Relaxed structures: Ti3MoAl2

Films of Ti3MoAl2 with (10-10) faces were cut to different thicknesses. Each has the bulk's composition, and bare surfaces. Indices refer to the conventional cell of the ordered crystal (P-3m1). On the cubic axes of the simpler crystal in which Al and Mo aren't told apart, (10-10) is of the type {211}. The in-plane lattice was held at the bulk's, and all atoms relaxed.

The (10-10) surface of Ti3MoAl2 (P-3m1), 3.9 Å film, relaxed in r2SCAN:
6
Lattice="4.4762 0 0 0 5.5105 0 0 0 15.5669" pbc="T T F"
Al 0 4.617 6.539
Ti 0 1.89 6.6
Ti 2.238 0 7.783
Mo 2.238 2.755 7.783
Al 0 0.894 9.027
Ti 0 3.621 8.967

The (10-10) surface of Ti3MoAl2 (P-3m1), 3.9 Å film, relaxed in PBEsol:
6
Lattice="4.4458 0 0 0 5.4747 0 0 0 15.5669" pbc="T T F"
Al 0 4.57 6.519
Ti 0 1.868 6.623
Ti 2.223 0 7.783
Mo 2.223 2.737 7.783
Ti 0 3.607 8.944
Al 0 0.905 9.048

The (10-10) surface of Ti3MoAl2 (P-3m1), 7.7 Å film, relaxed in r2SCAN:
12
Lattice="4.4762 0 0 0 5.5105 0 0 0 19.4173" pbc="T T F"
Ti 0 1.814 6.548
Al 0 4.571 6.531
Ti 2.238 0.113 7.676
Mo 2.238 2.733 7.807
Ti 0 3.649 9.04
Al 0 0.965 9.106
Al 2.238 4.546 10.311
Ti 2.238 1.861 10.377
Mo 0 2.778 11.61
Ti 0 5.397 11.741
Al 2.238 0.939 12.886
Ti 2.238 3.697 12.869

The (10-10) surface of Ti3MoAl2 (P-3m1), 7.7 Å film, relaxed in PBEsol:
12
Lattice="4.4458 0 0 0 5.4747 0 0 0 19.4173" pbc="T T F"
Al 0 4.534 6.53
Ti 0 1.804 6.584
Ti 2.223 0.121 7.681
Mo 2.223 2.714 7.825
Ti 0 3.627 9.034
Al 0 0.957 9.122
Al 2.223 4.518 10.295
Ti 2.223 1.847 10.383
Mo 0 2.76 11.593
Ti 0 5.354 11.736
Ti 2.223 3.67 12.833
Al 2.223 0.941 12.887

The (10-10) surface of Ti3MoAl2 (P-3m1), 11.6 Å film, relaxed in r2SCAN:
18
Lattice="4.4762 0 0 0 5.5105 0 0 0 23.2677" pbc="T T F"
Ti 0 1.826 6.517
Al 0 4.582 6.516
Ti 2.238 0.093 7.664
Mo 2.238 2.713 7.799
Al 0 0.975 9.042
Ti 0 3.645 9.032
Al 2.238 4.464 10.294
Ti 2.238 1.784 10.368
Ti 0 0 11.634
Mo 0 2.755 11.634
Ti 2.238 3.726 12.899
Al 2.238 1.046 12.974
Ti 0 1.866 14.235
Al 0 4.535 14.226
Mo 2.238 2.798 15.469
Ti 2.238 5.418 15.604
Al 0 0.928 16.751
Ti 0 3.685 16.75

The (10-10) surface of Ti3MoAl2 (P-3m1), 11.6 Å film, relaxed in PBEsol:
18
Lattice="4.4458 0 0 0 5.4747 0 0 0 23.2677" pbc="T T F"
Al 0 4.54 6.532
Ti 0 1.811 6.558
Ti 2.223 0.098 7.68
Mo 2.223 2.693 7.827
Ti 0 3.62 9.044
Al 0 0.967 9.065
Al 2.223 4.441 10.296
Ti 2.223 1.775 10.383
Ti 0 0 11.634
Mo 0 2.737 11.634
Ti 2.223 3.7 12.885
Al 2.223 1.033 12.972
Ti 0 1.855 14.223
Al 0 4.508 14.203
Mo 2.223 2.782 15.441
Ti 2.223 5.376 15.587
Al 0 0.935 16.736
Ti 0 3.664 16.71

The (10-10) surface of Ti3MoAl2 (P-3m1), 15.4 Å film, relaxed in r2SCAN:
24
Lattice="4.4762 0 0 0 5.5105 0 0 0 27.1181" pbc="T T F"
Ti 0 1.832 6.503
Al 0 4.587 6.504
Ti 2.238 0.098 7.65
Mo 2.238 2.718 7.784
Al 0 0.978 9.03
Ti 0 3.65 9.019
Ti 2.238 1.798 10.34
Al 2.238 4.475 10.281
Mo 0 2.749 11.63
Ti 0 5.502 11.628
Al 2.238 1.077 12.915
Ti 2.238 3.735 12.891
Ti 0 1.775 14.227
Al 0 4.433 14.203
Ti 2.238 0.009 15.491
Mo 2.238 2.762 15.488
Al 0 1.036 16.837
Ti 0 3.712 16.778
Ti 2.238 1.861 18.099
Al 2.238 4.533 18.088
Mo 0 2.792 19.335
Ti 0 5.412 19.468
Al 2.238 0.923 20.614
Ti 2.238 3.679 20.615

The (10-10) surface of Ti3MoAl2 (P-3m1), 15.4 Å film, relaxed in PBEsol:
24
Lattice="4.4458 0 0 0 5.4747 0 0 0 27.1181" pbc="T T F"
Al 0 4.547 6.534
Ti 0 1.817 6.558
Ti 2.223 0.104 7.68
Mo 2.223 2.698 7.825
Ti 0 3.622 9.046
Al 0 0.966 9.067
Al 2.223 4.452 10.298
Ti 2.223 1.788 10.364
Mo 0 2.731 11.644
Ti 0 5.464 11.642
Al 2.223 1.066 12.922
Ti 2.223 3.709 12.892
Ti 0 1.766 14.226
Al 0 4.408 14.196
Ti 2.223 0.01 15.477
Mo 2.223 2.744 15.474
Al 0 1.023 16.82
Ti 0 3.687 16.754
Ti 2.223 1.852 18.072
Al 2.223 4.509 18.051
Mo 0 2.776 19.293
Ti 0 5.371 19.438
Al 2.223 0.928 20.584
Ti 2.223 3.657 20.56
